Relaxed structures from a DFT study of Ge on Sn's site in free-standing monolayer 1T-SnSe2

They can include metastable forms and reference structures, such as a clean host or a free molecule. Learned potentials proposed many of the starting structures, and made any amorphous part.

A slab (GeSe72Sn35, charge +2), relaxed in HSE06:
108
Lattice="22.9362 0 0 -11.4681 19.8634 0 0 0 19" pbc="T T F"
Se 0.074 0.943 7.541
Se 20.793 1.562 7.711
Se 17.193 1.177 7.968
Se 9.572 14.225 8.044
Se 11.579 17.361 7.964
Se 7.708 17.639 7.965
Se 9.556 1.105 8.121
Se 13.381 1.124 8.071
Se 11.457 4.422 8.119
Se 15.291 4.456 8.109
Se 19.105 4.559 8.141
Se 9.55 7.7 8.149
Se 7.645 10.984 8.133
Se 11.489 10.984 8.144
Se 13.459 14.224 8.107
Se 5.763 14.329 8.088
Se 1.932 14.355 8.142
Se 0.012 17.664 8.133
Se 3.845 17.675 8.057
Se 5.698 1.072 8.173
Se 7.603 4.398 8.151
Se 0.058 4.592 8.193
Se 5.708 7.692 8.178
Se 13.389 7.721 8.161
Se -1.919 7.806 8.211
Se 1.923 7.769 8.237
Se 17.21 7.766 8.195
Se 3.836 11.042 8.171
Se 15.321 11.004 8.186
Se -3.817 11.06 8.208
Se 0.017 11.06 8.204
Se -5.714 14.337 8.186
Se -1.895 14.359 8.184
Se -7.602 17.682 8.175
Se -3.811 17.661 8.195
Se 3.703 4.344 8.258
Sn 19.066 0.025 9.444
Ge 11.55 19.311 9.391
Sn 9.544 16.418 9.523
Sn 15.308 0.023 9.599
Sn 17.213 3.37 9.638
Sn 13.461 16.378 9.634
Sn 5.752 16.551 9.59
Sn 11.514 0.01 9.675
Sn 5.722 3.319 9.737
Sn 9.567 3.315 9.688
Sn 13.391 3.323 9.66
Sn -1.886 3.446 9.694
Sn 7.646 6.614 9.724
Sn 11.473 6.611 9.711
Sn 15.294 6.632 9.735
Sn 5.745 9.938 9.731
Sn 9.563 9.9 9.714
Sn 13.39 9.902 9.743
Sn 7.651 13.199 9.665
Sn 11.486 13.174 9.682
Sn 15.329 13.172 9.75
Sn 0.032 13.267 9.744
Sn 3.847 13.26 9.703
Sn -1.857 16.551 9.741
Sn 1.948 16.567 9.675
Sn -3.729 19.861 9.729
Sn -3.84 6.688 9.78
Sn -0.037 6.745 9.791
Sn 3.829 6.686 9.796
Sn -5.727 9.933 9.781
Sn -1.906 9.986 9.782
Sn 1.932 9.985 9.777
Sn -3.786 13.239 9.765
Sn -5.66 16.486 9.755
Sn -7.38 19.744 9.866
Sn 1.823 3.587 9.967
Se 9.737 18.905 10.846
Se -9.67 18.872 10.989
Se -0.008 2.165 11.056
Se 19.137 2.154 11.102
Se 5.848 18.778 11.112
Se 3.769 2.131 11.239
Se 11.489 2.203 11.235
Se 15.335 2.193 11.183
Se 3.888 15.494 11.224
Se 7.691 15.495 11.171
Se 11.463 15.46 11.182
Se 1.986 18.781 11.217
Se 7.642 2.187 11.27
Se 5.722 5.504 11.309
Se 9.549 5.493 11.272
Se 13.379 5.493 11.267
Se 17.194 5.505 11.296
Se -1.925 5.558 11.331
Se 7.649 8.82 11.288
Se 11.462 8.81 11.29
Se 15.284 8.823 11.327
Se 3.857 8.885 11.342
Se 9.563 12.142 11.251
Se 13.374 12.137 11.295
Se -5.717 12.155 11.34
Se -1.879 12.18 11.339
Se 1.953 12.193 11.314
Se 5.769 12.175 11.271
Se -3.775 15.448 11.33
Se -7.632 15.456 11.297
Se 0.06 15.481 11.291
Se -1.85 18.77 11.288
Se -3.818 8.868 11.357
Se 0.008 8.899 11.364
Se -5.639 18.684 11.405
Se 1.926 5.678 11.459

A slab (GeSe72Sn35, charge +1, net moment 1 μB), relaxed in HSE06:
108
Lattice="22.9362 0 0 -11.4681 19.8634 0 0 0 19" pbc="T T F"
Se 5.705 1.084 7.928
Se 9.545 1.082 7.921
Se 13.387 1.083 7.915
Se 17.233 1.085 7.917
Se 3.792 4.398 7.927
Se 7.631 4.405 7.889
Se 11.466 4.407 7.875
Se 15.304 4.408 7.884
Se 19.147 4.399 7.921
Se 5.711 7.727 7.921
Se 9.55 7.728 7.876
Se 13.386 7.73 7.876
Se 17.225 7.729 7.919
Se 7.632 11.054 7.919
Se 11.47 11.052 7.889
Se 15.305 11.056 7.923
Se 9.557 14.381 7.923
Se 13.384 14.381 7.927
Se 7.642 17.653 7.946
Se 1.808 1.043 7.983
Se 21.131 1.044 7.979
Se 0.001 4.42 7.951
Se -1.896 7.732 7.968
Se 1.898 7.732 7.97
Se -3.808 11.045 7.976
Se 0.001 11.039 7.998
Se 3.807 11.044 7.974
Se -1.909 14.344 7.999
Se 1.907 14.342 7.996
Se -5.721 14.355 7.973
Se 5.721 14.353 7.965
Se -3.825 17.641 7.972
Se -0.002 17.639 7.973
Se 3.824 17.639 7.962
Se -7.64 17.653 7.954
Se 11.47 17.777 7.982
Sn 9.554 3.313 9.445
Sn 13.381 3.313 9.438
Sn 17.213 3.305 9.45
Sn 7.646 6.618 9.443
Sn 11.468 6.621 9.43
Sn 15.29 6.619 9.441
Sn 9.56 9.933 9.441
Sn 13.377 9.933 9.446
Ge 0 0 9.503
Sn 3.781 0 9.506
Sn 7.626 0.001 9.506
Sn 11.468 0.001 9.497
Sn 15.31 0 9.491
Sn 19.154 0 9.499
Sn -1.891 3.275 9.503
Sn 1.89 3.275 9.506
Sn 5.724 3.305 9.46
Sn -3.814 6.606 9.498
Sn -0.001 6.609 9.549
Sn 3.813 6.604 9.504
Sn -5.734 9.932 9.501
Sn 5.734 9.932 9.499
Sn -7.655 13.258 9.508
Sn 7.655 13.26 9.498
Sn 11.468 13.255 9.458
Sn -9.577 16.588 9.507
Sn 5.744 16.559 9.542
Sn 9.577 16.589 9.502
Sn -1.909 9.931 9.556
Sn 1.908 9.931 9.56
Sn -3.822 13.245 9.56
Sn 0 13.242 9.57
Sn 3.822 13.246 9.557
Sn -5.745 16.559 9.554
Sn -1.913 16.551 9.56
Sn 1.914 16.551 9.553
Se -0.002 2.086 11.026
Se 7.646 2.224 11.037
Se 11.469 2.224 11.024
Se 15.29 2.222 11.028
Se 5.748 5.511 11.036
Se 9.56 5.521 11.003
Se 13.376 5.519 11
Se 17.188 5.509 11.031
Se 7.66 8.82 11.026
Se 11.466 8.824 11.003
Se 15.276 8.819 11.026
Se 9.568 12.131 11.033
Se 13.364 12.131 11.037
Se -9.662 18.821 11.028
Se 9.66 18.821 11.023
Se 3.827 2.211 11.058
Se 19.105 2.21 11.051
Se -1.916 5.484 11.08
Se 1.912 5.484 11.082
Se -3.837 8.81 11.08
Se -0.002 8.814 11.115
Se 3.837 8.811 11.081
Se -5.756 12.135 11.084
Se -1.917 12.135 11.125
Se 1.918 12.136 11.125
Se 5.757 12.136 11.079
Se 11.466 15.444 11.056
Se -7.677 15.464 11.085
Se -3.835 15.456 11.117
Se 0.002 15.458 11.124
Se 3.836 15.459 11.11
Se 7.674 15.465 11.077
Se -5.763 18.78 11.085
Se -1.918 18.781 11.082
Se 1.921 18.782 11.075
Se 5.76 18.78 11.074

A slab (GeSe72Sn35, charge +1, net moment 1 μB), relaxed in HSE06:
108
Lattice="22.9362 0 0 -11.4681 19.8634 0 0 0 19" pbc="T T F"
Se 20.867 1.009 7.709
Se 3.967 4.471 7.738
Se 13.332 1.107 7.837
Se 17.128 1.114 7.824
Se 1.839 1.073 7.924
Se 9.513 1.103 7.869
Se 0.05 4.383 7.906
Se 7.665 4.417 7.859
Se 11.45 4.432 7.859
Se 15.263 4.438 7.852
Se 19.088 4.428 7.879
Se -1.907 7.698 7.903
Se 1.91 7.705 7.905
Se 17.201 7.727 7.891
Se 5.755 7.763 7.877
Se 9.562 7.758 7.88
Se 13.371 7.757 7.885
Se -3.807 11.017 7.895
Se 0.005 11.012 7.898
Se 3.833 11.031 7.918
Se 7.66 11.075 7.925
Se 11.477 11.089 7.936
Se 15.283 11.066 7.919
Se -5.719 14.34 7.931
Se -1.904 14.321 7.893
Se 1.921 14.323 7.893
Se 5.747 14.338 7.94
Se -3.829 17.627 7.904
Se -0.009 17.637 7.86
Se 3.806 17.637 7.871
Se 5.642 1.066 7.951
Se 9.58 14.385 7.971
Se 13.365 14.452 8.034
Se -7.621 17.627 7.999
Se 7.633 17.624 7.958
Se 11.476 17.723 8.055
Ge 22.779 0.109 8.747
Sn 2.124 3.472 9.194
Sn 18.938 0.011 9.413
Sn 5.789 3.302 9.427
Sn 9.558 3.317 9.435
Sn 13.341 3.323 9.414
Sn 17.124 3.33 9.419
Sn 7.663 6.638 9.429
Sn 11.465 6.639 9.439
Sn 15.272 6.64 9.444
Sn 3.858 6.684 9.434
Sn -1.897 16.535 9.446
Sn 1.893 16.542 9.437
Sn -0.017 19.851 9.415
Sn 3.743 19.858 9.406
Sn 20.893 3.321 9.479
Sn -0.017 6.619 9.484
Sn 19.1 6.628 9.474
Sn -5.725 9.926 9.462
Sn -1.907 9.918 9.466
Sn 1.911 9.931 9.472
Sn 13.38 9.946 9.48
Sn 5.75 9.956 9.48
Sn 9.566 9.953 9.476
Sn -7.605 13.225 9.518
Sn -3.804 13.218 9.468
Sn 0.003 13.227 9.456
Sn 3.813 13.236 9.483
Sn 7.644 13.253 9.519
Sn -5.686 16.52 9.525
Sn 5.684 16.544 9.489
Sn 9.536 16.523 9.55
Sn -3.789 19.833 9.463
Sn 11.49 13.261 9.552
Sn -7.58 19.751 9.642
Sn -9.432 16.555 9.721
Se 7.635 2.216 11.014
Se 11.443 2.204 10.984
Se 15.229 2.208 10.97
Se 18.951 2.17 11.011
Se 3.688 2.26 10.954
Se 1.932 5.45 10.967
Se 5.724 5.51 10.972
Se 9.548 5.525 10.996
Se 13.361 5.523 10.994
Se 17.173 5.512 11.004
Se -3.817 8.807 11.03
Se 0.013 8.81 11.037
Se 3.834 8.82 11.039
Se 7.647 8.825 11.023
Se 11.462 8.832 11.027
Se 15.288 8.826 11.024
Se -5.689 12.088 11.048
Se -1.893 12.117 11.029
Se 1.909 12.128 11.037
Se -3.769 15.421 11.047
Se 0.009 15.438 11.013
Se 3.793 15.444 11.038
Se -1.863 18.754 11.009
Se 1.883 18.762 10.99
Se 5.625 18.773 11.014
Se 22.395 0.498 11.075
Se -1.913 5.555 11.066
Se 5.73 12.147 11.064
Se 13.393 12.132 11.08
Se 9.551 12.154 11.072
Se -7.531 15.335 11.144
Se 7.616 15.489 11.105
Se 11.443 15.49 11.132
Se -5.582 18.76 11.1
Se 9.212 18.81 11.232
Se -9.172 18.582 11.291

A slab (GeSe72Sn35, charge +2), relaxed in HSE06:
108
Lattice="22.9362 0 0 -11.4681 19.8634 0 0 0 19" pbc="T T F"
Se 20.939 1.078 7.733
Se 18.987 4.491 7.654
Se 13.328 1.108 7.825
Se 17.149 1.1 7.778
Se 3.931 4.445 7.792
Se 15.213 4.445 7.782
Se 17.166 7.772 7.824
Se 9.507 1.098 7.9
Se 0.014 4.273 7.933
Se 7.642 4.407 7.895
Se 11.423 4.434 7.856
Se -1.896 7.693 7.86
Se 1.91 7.679 7.904
Se 5.747 7.75 7.894
Se 9.545 7.762 7.892
Se 13.341 7.776 7.864
Se -3.813 11.022 7.898
Se 0.013 11.001 7.906
Se 3.829 11.018 7.927
Se 7.657 11.073 7.937
Se 15.268 11.09 7.928
Se -1.902 14.319 7.916
Se 1.923 14.318 7.906
Se 5.751 14.338 7.945
Se -0.009 17.632 7.877
Se 3.814 17.629 7.867
Se 1.882 1.065 7.994
Se 5.641 1.061 8.023
Se 11.467 11.102 7.952
Se -5.72 14.343 7.972
Se 9.586 14.392 7.99
Se -3.827 17.627 7.953
Se 7.651 17.625 7.953
Se 13.364 14.474 8.08
Se -7.609 17.625 8.067
Se 11.468 17.754 8.084
Ge 22.828 0.116 8.828
Sn 20.764 3.414 9.151
Sn 17.081 3.335 9.311
Sn 2.147 3.42 9.297
Sn 13.327 3.327 9.391
Sn 11.452 6.643 9.437
Sn 3.86 6.668 9.449
Sn 15.246 6.654 9.383
Sn 19.061 6.67 9.364
Sn 1.892 16.538 9.448
Sn -0.016 19.847 9.427
Sn 3.732 19.853 9.385
Sn 7.46 19.857 9.396
Sn 5.803 3.292 9.494
Sn 9.559 3.316 9.46
Sn -0.017 6.627 9.463
Sn 7.66 6.637 9.453
Sn -5.74 9.941 9.451
Sn -1.911 9.926 9.458
Sn 1.909 9.927 9.482
Sn 5.747 9.952 9.491
Sn 9.561 9.956 9.491
Sn 13.369 9.956 9.486
Sn -3.801 13.218 9.495
Sn 0.005 13.227 9.474
Sn 3.813 13.233 9.493
Sn 7.643 13.251 9.529
Sn -1.89 16.53 9.48
Sn 5.682 16.542 9.489
Sn -3.771 19.825 9.522
Sn -7.606 13.228 9.557
Sn 11.488 13.264 9.582
Sn -5.672 16.511 9.582
Sn 9.542 16.522 9.568
Sn -7.54 19.733 9.732
Sn -9.412 16.551 9.787
Se 19.1 2.281 10.843
Se 15.269 2.218 10.928
Se -1.943 5.399 10.905
Se 17.188 5.502 10.897
Se 11.472 2.207 10.991
Se 1.883 5.438 10.984
Se 5.715 5.511 11.009
Se 9.553 5.527 11.015
Se 13.377 5.52 10.966
Se -3.814 8.77 10.997
Se -0.011 8.786 11.034
Se 3.811 8.809 11.047
Se 7.638 8.827 11.042
Se 11.462 8.829 11.035
Se 15.294 8.809 11.002
Se -1.889 12.099 11.044
Se 0.02 15.433 11.037
Se 3.798 15.452 11.047
Se -1.839 18.748 11.048
Se 1.897 18.768 10.993
Se 5.62 18.801 11.004
Se 22.385 0.505 11.137
Se 7.663 2.213 11.066
Se 3.732 2.251 11.053
Se -5.682 12.068 11.071
Se 1.907 12.117 11.051
Se 5.725 12.147 11.075
Se 13.39 12.127 11.107
Se 9.543 12.158 11.093
Se -3.752 15.407 11.09
Se 7.606 15.51 11.11
Se -7.52 15.324 11.204
Se 11.435 15.505 11.168
Se -5.548 18.74 11.176
Se 9.182 18.842 11.239
Se -9.177 18.589 11.346

A slab (GeSe72Sn35), relaxed in HSE06:
108
Lattice="22.9362 0 0 -11.4681 19.8634 0 0 0 19" pbc="T T F"
Se 1.175 1.352 7.641
Se 21.755 1.351 7.643
Se 3.782 4.38 7.921
Se 7.628 4.389 7.947
Se 15.307 4.389 7.946
Se 19.153 4.381 7.921
Se -0.002 4.718 7.875
Se 9.536 1.081 7.98
Se 13.401 1.081 7.98
Se 11.468 4.399 7.954
Se 5.724 7.725 7.965
Se 9.553 7.729 7.974
Se 13.382 7.729 7.974
Se 17.21 7.726 7.964
Se -1.918 7.819 7.971
Se 1.916 7.82 7.971
Se 7.648 11.043 8.028
Se 15.287 11.043 8.027
Se -3.843 11.078 8.003
Se 0 11.071 8.012
Se 3.841 11.078 8.004
Se 11.467 11.059 8.045
Se -1.922 14.362 8.032
Se 1.922 14.362 8.033
Se 0 17.642 8.017
Se 5.622 1.008 8.099
Se 17.315 1.009 8.098
Se -5.753 14.376 8.056
Se 5.752 14.377 8.057
Se 9.556 14.377 8.135
Se 13.379 14.377 8.135
Se -3.856 17.642 8.074
Se 3.856 17.642 8.074
Se 11.468 17.558 8.182
Se -7.68 17.738 8.197
Se 7.678 17.737 8.195
Sn -1.774 3.38 9.417
Sn 1.77 3.378 9.414
Sn 5.691 3.296 9.497
Sn 9.545 3.308 9.517
Sn 13.39 3.308 9.516
Sn 17.244 3.297 9.497
Sn -3.806 6.634 9.504
Sn 3.803 6.633 9.504
Sn 7.635 6.605 9.512
Sn 11.468 6.61 9.52
Sn 15.3 6.606 9.512
Sn 0 19.86 9.545
Sn 7.67 -0.002 9.596
Sn 15.267 -0.002 9.597
Sn -0.001 6.724 9.559
Sn 5.736 9.93 9.562
Sn 9.556 9.92 9.575
Sn 13.378 9.921 9.575
Sn 17.199 9.93 9.561
Sn -1.929 9.965 9.562
Sn 1.928 9.965 9.563
Sn -3.833 13.244 9.592
Sn 3.832 13.244 9.592
Sn 7.658 13.233 9.638
Sn 15.277 13.233 9.638
Sn -0.001 13.252 9.583
Sn -1.909 16.55 9.601
Sn 1.909 16.551 9.602
Sn 11.467 13.237 9.67
Sn -5.732 16.51 9.668
Sn 5.731 16.511 9.669
Sn 9.598 16.563 9.76
Sn 13.337 16.563 9.762
Ge 11.468 19.802 9.799
Sn -7.499 19.705 9.962
Sn 7.5 19.706 9.959
Se 3.689 2.224 11.02
Se 19.245 2.224 11.02
Se 7.624 2.223 11.096
Se 11.468 2.212 11.08
Se 15.312 2.224 11.096
Se -0.001 2.442 11.126
Se -1.937 5.532 11.055
Se 1.934 5.531 11.054
Se 5.719 5.491 11.06
Se 9.547 5.502 11.075
Se 13.389 5.502 11.075
Se 17.215 5.492 11.06
Se -3.835 8.831 11.108
Se 3.833 8.831 11.108
Se 7.636 8.789 11.108
Se 11.468 8.786 11.116
Se 15.299 8.789 11.108
Se -0.001 8.867 11.134
Se -1.915 12.142 11.146
Se 1.913 12.143 11.146
Se -1.88 18.771 11.145
Se 1.879 18.772 11.145
Se -5.73 12.119 11.155
Se 5.729 12.119 11.156
Se 9.558 12.083 11.194
Se 13.377 12.083 11.194
Se -7.628 15.427 11.238
Se -3.799 15.425 11.187
Se 3.797 15.426 11.188
Se 7.628 15.428 11.238
Se -0.001 15.452 11.161
Se 11.467 15.379 11.319
Se -5.571 18.701 11.334
Se 5.573 18.703 11.333
Se -9.48 18.716 11.359
Se 9.477 18.715 11.359

A slab (GeSe72Sn35), relaxed in HSE06:
108
Lattice="22.9362 0 0 -11.4681 19.8634 0 0 0 19" pbc="T T F"
Se 20.838 0.938 7.746
Se 3.985 4.48 7.697
Se 9.515 1.11 7.834
Se 13.339 1.11 7.828
Se 7.68 4.421 7.826
Se 0.107 4.51 7.804
Se 5.761 7.767 7.84
Se -0.01 11.033 7.848
Se -1.919 14.337 7.849
Se 1.912 14.334 7.846
Se -0.018 17.648 7.823
Se 3.796 17.645 7.848
Se 5.637 1.074 7.904
Se 17.128 1.123 7.857
Se 11.477 4.43 7.851
Se 15.318 4.426 7.902
Se -1.929 7.719 7.882
Se 1.918 7.743 7.866
Se 13.395 7.744 7.891
Se 17.222 7.698 7.918
Se 9.576 7.754 7.86
Se -3.818 11.033 7.863
Se 3.837 11.044 7.873
Se 7.664 11.068 7.898
Se 11.484 11.082 7.923
Se 15.287 11.06 7.906
Se 5.739 14.333 7.907
Se -5.734 14.355 7.899
Se -3.843 17.634 7.862
Se 1.768 1.056 7.959
Se 19.192 4.368 8.048
Se 9.575 14.372 7.961
Se 13.358 14.444 8.02
Se -7.647 17.639 7.976
Se 7.609 17.614 7.966
Se 11.475 17.684 8.073
Ge 22.723 0.063 8.801
Sn 2.083 3.523 9.123
Sn 15.219 -0.001 9.407
Sn 18.934 0.017 9.445
Sn 5.777 3.312 9.382
Sn 9.563 3.321 9.407
Sn 13.366 3.322 9.418
Sn -0.025 6.627 9.441
Sn 7.665 6.639 9.396
Sn 11.479 6.636 9.429
Sn 3.847 6.695 9.393
Sn -5.716 9.925 9.448
Sn -1.91 9.922 9.429
Sn 1.908 9.944 9.42
Sn 5.744 9.952 9.444
Sn -3.815 13.227 9.429
Sn -0.006 13.234 9.403
Sn 3.806 13.238 9.437
Sn -1.909 16.546 9.402
Sn 1.887 16.548 9.396
Sn -3.799 19.844 9.415
Sn -0.016 19.858 9.386
Sn 17.191 3.323 9.508
Sn -3.802 6.608 9.523
Sn 15.301 6.626 9.475
Sn 9.57 9.948 9.454
Sn 13.389 9.937 9.471
Sn -7.61 13.231 9.495
Sn 7.631 13.241 9.495
Sn 11.49 13.254 9.542
Sn -5.705 16.538 9.491
Sn 5.672 16.536 9.467
Sn 9.508 16.498 9.558
Sn -7.605 19.78 9.603
Sn -9.458 16.567 9.708
Sn -1.872 3.27 9.756
Se 3.674 2.29 10.89
Se 1.948 5.473 10.934
Se 5.726 5.522 10.929
Se 7.625 2.226 10.969
Se 11.429 2.204 10.962
Se 15.208 2.201 10.989
Se 9.547 5.526 10.97
Se 13.355 5.526 11.002
Se 0.033 8.842 10.986
Se 3.843 8.827 11
Se 7.648 8.824 10.99
Se 11.462 8.83 11.012
Se 15.288 8.836 11.025
Se -3.825 8.854 11.016
Se -5.695 12.11 11.019
Se -1.895 12.135 10.984
Se 1.906 12.141 10.986
Se 5.717 12.132 11.028
Se -3.78 15.436 11.004
Se -0.002 15.443 10.965
Se 3.774 15.43 11.001
Se 5.598 18.729 11.013
Se -1.873 18.761 10.966
Se 1.868 18.757 10.965
Se 18.882 2.074 11.129
Se 17.178 5.528 11.07
Se -1.879 5.745 11.148
Se 9.547 12.14 11.051
Se 13.395 12.127 11.064
Se -7.542 15.346 11.115
Se 7.584 15.431 11.095
Se 11.442 15.467 11.13
Se -5.587 18.782 11.053
Se 22.384 0.305 11.158
Se -9.113 18.572 11.303
Se 9.144 18.686 11.251

A slab (GeSe72Sn35, charge +2), relaxed in rev-vdW-DF2:
108
Lattice="23.0873 0 0 -11.5437 19.9942 0 0 0 19" pbc="T T F"
Se 3.908 4.481 7.72
Se 19.161 4.48 7.721
Se 5.771 1.129 7.79
Se 9.62 1.131 7.78
Se 13.452 1.131 7.783
Se 17.298 1.129 7.794
Se 7.718 4.477 7.77
Se 11.536 4.485 7.779
Se 15.353 4.476 7.772
Se 5.768 7.813 7.811
Se 9.62 7.838 7.807
Se 13.45 7.837 7.807
Se 17.302 7.812 7.811
Se -3.841 17.755 7.823
Se -0.007 17.757 7.807
Se 3.825 17.756 7.828
Se 1.889 1.047 7.909
Se 21.18 1.046 7.912
Se -1.912 7.734 7.875
Se 1.895 7.734 7.876
Se -3.838 11.092 7.864
Se -0.008 11.073 7.874
Se 3.822 11.093 7.865
Se 7.69 11.156 7.859
Se 11.535 11.187 7.87
Se 15.38 11.156 7.857
Se -5.76 14.437 7.873
Se -1.925 14.419 7.851
Se 1.91 14.419 7.853
Se 5.743 14.438 7.877
Se 9.618 14.516 7.932
Se 13.451 14.516 7.931
Se -7.661 17.733 7.888
Se 7.643 17.734 7.893
Se 11.534 17.752 7.917
Se -0.009 4.3 7.962
Ge 11.536 19.924 8.863
Sn 2.15 3.445 9.32
Sn 20.92 3.446 9.32
Sn 5.861 3.356 9.38
Sn 9.64 3.362 9.385
Sn 13.43 3.362 9.387
Sn 17.209 3.357 9.383
Sn 3.884 6.721 9.425
Sn 7.719 6.709 9.392
Sn 11.535 6.708 9.402
Sn 15.352 6.709 9.393
Sn 19.187 6.721 9.425
Sn 13.45 10.044 9.45
Sn -1.909 16.655 9.433
Sn 1.892 16.655 9.436
Sn -7.522 19.958 9.441
Sn -3.77 19.981 9.402
Sn -0.008 19.991 9.392
Sn 3.753 19.981 9.409
Sn 7.506 19.96 9.445
Sn -0.009 6.68 9.52
Sn -5.787 10.025 9.45
Sn -1.93 10.003 9.483
Sn 1.913 10.003 9.483
Sn 5.77 10.024 9.452
Sn 9.621 10.044 9.45
Sn -7.678 13.34 9.492
Sn -3.837 13.325 9.47
Sn -0.008 13.327 9.465
Sn 3.82 13.325 9.473
Sn 7.661 13.34 9.495
Sn 11.535 13.382 9.524
Sn -5.712 16.643 9.476
Sn 5.695 16.643 9.481
Sn -9.531 16.659 9.594
Sn 9.514 16.657 9.596
Se 7.713 2.236 10.996
Se 11.535 2.237 10.991
Se 15.358 2.237 11
Se 3.845 2.26 10.991
Se 19.227 2.261 10.994
Se -1.945 5.479 11.047
Se 1.929 5.479 11.046
Se 5.781 5.555 10.983
Se 9.614 5.571 10.994
Se 13.456 5.572 10.995
Se 17.29 5.556 10.985
Se 7.69 8.897 11.033
Se 11.535 8.905 11.037
Se 15.38 8.898 11.033
Se -1.888 18.902 11.023
Se 1.87 18.902 11.026
Se -3.856 8.865 11.066
Se -0.009 8.872 11.102
Se 3.839 8.864 11.066
Se -5.754 12.204 11.08
Se -1.922 12.211 11.079
Se 1.905 12.21 11.081
Se 5.737 12.203 11.083
Se 9.607 12.25 11.091
Se 13.465 12.251 11.09
Se -7.611 15.526 11.13
Se 7.596 15.525 11.134
Se -3.81 15.554 11.07
Se -0.009 15.556 11.055
Se 3.793 15.554 11.075
Se 11.536 15.666 11.141
Se -5.633 18.909 11.063
Se 5.618 18.91 11.068
Se -9.136 18.833 11.254
Se 9.121 18.834 11.257
Se 11.533 19.673 11.28

A slab (GeSe72Sn35, charge +1, net moment 1 μB), relaxed in r2SCAN+rVV10:
108
Lattice="22.8928 0 0 -11.4464 19.8258 0 0 0 19" pbc="T T F"
Se 20.826 1.026 7.697
Se 3.942 4.466 7.775
Se 1.87 1.079 7.89
Se 9.497 1.098 7.918
Se 13.307 1.098 7.887
Se 17.094 1.109 7.852
Se 0.032 4.367 7.932
Se 7.648 4.41 7.899
Se 11.423 4.422 7.904
Se 15.228 4.432 7.884
Se 19.063 4.416 7.901
Se -1.905 7.683 7.949
Se 1.898 7.69 7.947
Se 9.539 7.741 7.927
Se 13.34 7.74 7.929
Se 17.167 7.708 7.931
Se 5.74 7.752 7.922
Se -0.008 17.602 7.924
Se 3.799 17.603 7.928
Se 5.64 1.066 7.97
Se -3.8 10.995 7.953
Se 0.001 10.994 7.96
Se 3.822 11.014 7.974
Se 15.255 11.037 7.964
Se 7.641 11.056 7.975
Se 11.451 11.061 7.976
Se -5.707 14.305 7.977
Se -1.9 14.291 7.957
Se 1.915 14.296 7.96
Se 5.732 14.31 7.994
Se 9.559 14.357 8.004
Se 13.337 14.403 8.049
Se -7.606 17.586 8.01
Se -3.821 17.59 7.952
Se 7.62 17.594 7.982
Se 11.46 17.69 8.043
Ge 22.759 0.124 8.698
Sn 2.104 3.455 9.239
Sn 18.911 0.01 9.443
Sn 5.769 3.295 9.47
Sn 9.535 3.307 9.494
Sn 13.315 3.314 9.471
Sn 17.094 3.325 9.45
Sn 20.866 3.293 9.501
Sn -0.02 6.605 9.539
Sn 7.643 6.623 9.487
Sn 11.439 6.623 9.499
Sn 15.241 6.624 9.496
Sn 19.062 6.606 9.519
Sn 3.845 6.666 9.484
Sn -5.716 9.901 9.528
Sn -1.906 9.897 9.539
Sn 1.903 9.91 9.543
Sn 5.736 9.937 9.544
Sn 9.544 9.932 9.537
Sn 13.353 9.924 9.539
Sn -3.801 13.191 9.543
Sn 0.001 13.201 9.539
Sn -1.898 16.503 9.523
Sn 1.89 16.51 9.518
Sn -3.791 19.795 9.519
Sn -0.019 19.813 9.486
Sn 3.741 19.821 9.469
Sn -7.595 13.196 9.571
Sn 3.805 13.211 9.56
Sn 7.631 13.232 9.58
Sn 11.466 13.232 9.594
Sn -5.684 16.487 9.576
Sn 5.679 16.514 9.554
Sn 9.525 16.502 9.584
Sn -7.583 19.718 9.648
Sn -9.428 16.521 9.727
Se 22.409 0.583 11.032
Se 3.657 2.235 11.006
Se 15.215 2.208 11.036
Se 18.93 2.17 11.049
Se 1.916 5.428 11.029
Se 5.704 5.495 11.039
Se 7.606 2.21 11.081
Se 11.418 2.2 11.062
Se -1.905 5.502 11.117
Se 9.525 5.51 11.07
Se 13.337 5.51 11.065
Se 17.144 5.492 11.063
Se -3.809 8.769 11.107
Se 0.006 8.779 11.12
Se 3.824 8.792 11.115
Se 7.628 8.803 11.099
Se 11.44 8.811 11.102
Se 15.255 8.8 11.099
Se -5.688 12.065 11.128
Se -1.895 12.09 11.122
Se 1.906 12.102 11.129
Se 5.723 12.127 11.146
Se 9.537 12.134 11.143
Se 13.362 12.111 11.146
Se -3.777 15.395 11.129
Se 0.005 15.409 11.108
Se 3.792 15.418 11.127
Se -1.872 18.722 11.091
Se 1.887 18.733 11.076
Se 5.645 18.749 11.082
Se -7.543 15.318 11.196
Se 7.618 15.475 11.175
Se 11.427 15.467 11.177
Se -5.609 18.732 11.154
Se -9.202 18.561 11.303
Se 9.264 18.822 11.258
